Relaxed surfaces of YCuO2 (P63/mmc)

Miller indices refer to the conventional cell with roughly a = 3.5 Å, c = 22.8 Å. A slab's termination, or an adsorbate's site, needn't be the most stable one. Unless it was free, the lattice is the bulk crystal's, which may come from another functional.

A (1 0 -1 12) slab (28 Cu, 56 O and 28 Y atoms), relaxed in r2SCAN+U with the first 42 atoms held:
112
Lattice="3.5244 0 0 0 43.1623 0 0 0 26.1987" pbc="T T F"
Y 1.762 4.528 11.215
Y 0 36.9 11.216
O 0 13.047 11.418
O 0 34.628 11.418
Cu 1.762 9.492 11.485
Cu 1.762 31.073 11.485
O 0 5.936 11.551
O 0 27.517 11.551
Y 1.762 14.455 11.754
Y 0 25.246 11.753
Cu 1.762 19.419 12.023
O 0 22.974 11.956
O 0 15.863 12.089
O 1.762 0.53 12.494
O 1.762 36.581 12.628
Cu 0 40.137 12.561
Y 0 1.938 12.83
Y 1.762 34.31 12.83
O 1.762 10.457 13.033
O 1.762 32.038 13.033
Cu 0 6.902 13.099
Cu 0 28.483 13.099
O 1.762 3.346 13.166
O 1.762 24.927 13.166
Y 0 11.865 13.369
Y 1.762 22.656 13.368
Cu 0 16.829 13.638
O 1.762 20.384 13.571
O 1.762 13.273 13.704
O 0 41.102 14.109
O 0 33.991 14.242
Cu 1.762 37.547 14.176
Y 0 31.72 14.445
Y 1.762 42.51 14.445
O 0 7.867 14.648
O 0 29.448 14.648
Cu 1.762 4.312 14.714
Cu 1.762 25.893 14.714
O 0 0.756 14.78
O 0 22.337 14.78
Y 1.762 9.275 14.984
Y 0 20.066 14.983
O 0 8.432 7.773
O 0 1.016 7.939
Y 1.762 9.689 8.187
O 0 39.937 8.18
O 0 11.186 8.344
O 0 18.333 8.299
Cu 1.762 3.723 8.403
Y 0 42.146 8.37
O 0 32.528 8.499
Y 1.762 19.591 8.714
O 0 28.267 8.73
Y 0 30.483 8.838
Cu 1.762 13.698 8.902
O 0 21.065 8.918
Cu 1.762 35.211 9.143
O 1.762 5.51 9.152
Cu 0 2.162 9.277
Y 0 7.006 9.434
Y 1.762 39.33 9.386
O 1.762 41.689 9.511
O 1.762 15.451 9.689
Cu 1.762 23.608 9.654
O 1.762 37.035 9.741
Cu 0 12.184 9.807
Cu 0 33.634 9.863
O 1.762 8.411 9.998
Y 0 16.935 9.98
Y 1.762 27.704 9.956
O 1.762 30.069 9.984
O 1.762 25.413 10.286
Cu 0 22.055 10.377
O 1.762 18.339 10.536
O 0 3.086 10.871
O 0 39.132 10.981
Cu 1.762 42.644 11.045
Cu 1.762 14.321 15.154
O 0 17.834 15.218
O 0 10.717 15.328
O 1.762 38.627 15.663
Cu 0 34.911 15.821
O 1.762 31.552 15.912
O 1.762 5.392 16.201
O 1.762 26.896 16.215
Y 1.762 29.262 16.243
Y 0 40.031 16.218
Cu 0 23.332 16.336
Cu 0 1.619 16.391
O 1.762 19.93 16.458
Cu 1.762 33.357 16.545
O 1.762 41.515 16.51
O 1.762 15.276 16.688
Y 0 6.797 16.765
Y 1.762 17.636 16.813
Cu 0 11.641 16.921
O 1.762 8.294 17.047
Cu 1.762 21.755 17.056
Cu 1.762 0.105 17.296
O 0 35.901 17.281
Y 0 26.482 17.361
O 0 28.698 17.468
Y 1.762 37.375 17.485
O 0 24.437 17.7
Cu 1.762 10.08 17.795
Y 0 14.819 17.829
O 0 2.617 17.855
O 0 38.632 17.899
Y 1.762 4.115 18.011
O 0 17.029 18.019
O 0 12.787 18.259
O 0 5.371 18.426
